Relaxed structures: FrKAgAuTe2

In FrKAgAuTe2, every Ag atom was replaced by Li, Na or Cu. Each began in the structure of FrKAgAuTe2, and the atoms and the lattice relaxed within its symmetry.

FrKAgAuTe2 (P3m1), relaxed in r2SCAN (VASP):
{"group": "P3m1", "cell": {"a": 4.775, "c": 10.634}, "sites": [["Ag", "1b", "1/3", "2/3", 0.7247], ["Au", "1c", "2/3", "1/3", 0.2746], ["Fr", "1a", 0, 0, 0.0005], ["K", "1a", 0, 0, 0.4998], ["Te", "1b", "1/3", "2/3", 0.2739], ["Te", "1c", "2/3", "1/3", 0.7265]]}

FrKAgAuTe2 (P3m1), relaxed in PBEsol (VASP):
{"group": "P3m1", "cell": {"a": 4.714, "c": 10.511}, "sites": [["Ag", "1b", "1/3", "2/3", 0.7267], ["Au", "1c", "2/3", "1/3", 0.2725], ["Fr", "1a", 0, 0, 0.0003], ["K", "1a", 0, 0, 0.5], ["Te", "1b", "1/3", "2/3", 0.271], ["Te", "1c", "2/3", "1/3", 0.7294]]}

FrKAgAuTe2 (P3m1), relaxed in BEEF-vdW (VASP):
{"group": "P3m1", "cell": {"a": 4.891, "c": 10.812}, "sites": [["Ag", "1b", "1/3", "2/3", 0.7247], ["Au", "1c", "2/3", "1/3", 0.2743], ["Fr", "1a", 0, 0, 0.0003], ["K", "1a", 0, 0, 0.5001], ["Te", "1b", "1/3", "2/3", 0.2723], ["Te", "1c", "2/3", "1/3", 0.7283]]}

FrKLiAuTe2 (P3m1), relaxed in PBEsol (VASP):
{"group": "P3m1", "cell": {"a": 4.71, "c": 10.469}, "sites": [["Au", "1c", "2/3", "1/3", 0.274], ["Fr", "1a", 0, 0, 0], ["K", "1a", 0, 0, 0.5013], ["Li", "1b", "1/3", "2/3", 0.7242], ["Te", "1b", "1/3", "2/3", 0.2724], ["Te", "1c", "2/3", "1/3", 0.7281]]}

FrKLiAuTe2 (P3m1), relaxed in BEEF-vdW (VASP):
{"group": "P3m1", "cell": {"a": 4.845, "c": 10.837}, "sites": [["Au", "1c", "2/3", "1/3", 0.2748], ["Fr", "1a", 0, 0, 0], ["K", "1a", 0, 0, 0.5015], ["Li", "1b", "1/3", "2/3", 0.7233], ["Te", "1b", "1/3", "2/3", 0.2732], ["Te", "1c", "2/3", "1/3", 0.7273]]}

FrKNaAuTe2 (P3m1), relaxed in PBEsol (VASP):
{"group": "P3m1", "cell": {"a": 4.895, "c": 10.143}, "sites": [["Au", "1c", "2/3", "1/3", 0.2811], ["Fr", "1a", 0, 0, 0.0016], ["K", "1a", 0, 0, 0.4997], ["Na", "1b", "1/3", "2/3", 0.7057], ["Te", "1b", "1/3", "2/3", 0.279], ["Te", "1c", "2/3", "1/3", 0.7329]]}

FrKNaAuTe2 (P3m1), relaxed in BEEF-vdW (VASP):
{"group": "P3m1", "cell": {"a": 5.056, "c": 10.531}, "sites": [["Au", "1c", "2/3", "1/3", 0.2801], ["Fr", "1a", 0, 0, 0.0014], ["K", "1a", 0, 0, 0.4999], ["Na", "1b", "1/3", "2/3", 0.7117], ["Te", "1b", "1/3", "2/3", 0.2783], ["Te", "1c", "2/3", "1/3", 0.7287]]}

FrKCuAuTe2 (P3m1), relaxed in PBEsol (VASP):
{"group": "P3m1", "cell": {"a": 4.584, "c": 10.67}, "sites": [["Au", "1c", "2/3", "1/3", 0.2718], ["Cu", "1b", "1/3", "2/3", 0.7286], ["Fr", "1a", 0, 0, 0.9983], ["K", "1a", 0, 0, 0.5018], ["Te", "1b", "1/3", "2/3", 0.2703], ["Te", "1c", "2/3", "1/3", 0.7293]]}

FrKCuAuTe2 (P3m1), relaxed in BEEF-vdW (VASP):
{"group": "P3m1", "cell": {"a": 4.744, "c": 10.969}, "sites": [["Au", "1c", "2/3", "1/3", 0.2731], ["Cu", "1b", "1/3", "2/3", 0.7269], ["Fr", "1a", 0, 0, 0.9987], ["K", "1a", 0, 0, 0.5015], ["Te", "1b", "1/3", "2/3", 0.2713], ["Te", "1c", "2/3", "1/3", 0.7285]]}

FrKNaAuTe2 (P3m1), held on the lattice of FrKAgAuTe2, relaxed in r2SCAN (VASP):
{"group": "P3m1", "cell": {"a": 4.775, "c": 10.632}, "sites": [["Au", "1c", "2/3", "1/3", 0.2816], ["Fr", "1a", 0, 0, 0.0012], ["K", "1a", 0, 0, 0.5], ["Na", "1b", "1/3", "2/3", 0.7001], ["Te", "1b", "1/3", "2/3", 0.2815], ["Te", "1c", "2/3", "1/3", 0.7356]]}

FrKNaAuTe2 (P3m1), held on the lattice of FrKAgAuTe2, relaxed in PBEsol (VASP):
{"group": "P3m1", "cell": {"a": 4.714, "c": 10.511}, "sites": [["Au", "1c", "2/3", "1/3", 0.2812], ["Fr", "1a", 0, 0, 0.0008], ["K", "1a", 0, 0, 0.5003], ["Na", "1b", "1/3", "2/3", 0.6945], ["Te", "1b", "1/3", "2/3", 0.2806], ["Te", "1c", "2/3", "1/3", 0.7427]]}

FrKNaAuTe2 (P3m1), held on the lattice of FrKAgAuTe2, relaxed in BEEF-vdW (VASP):
{"group": "P3m1", "cell": {"a": 4.891, "c": 10.807}, "sites": [["Au", "1c", "2/3", "1/3", 0.278], ["Fr", "1a", 0, 0, 0.0004], ["K", "1a", 0, 0, 0.5], ["Na", "1b", "1/3", "2/3", 0.7126], ["Te", "1b", "1/3", "2/3", 0.2766], ["Te", "1c", "2/3", "1/3", 0.7324]]}
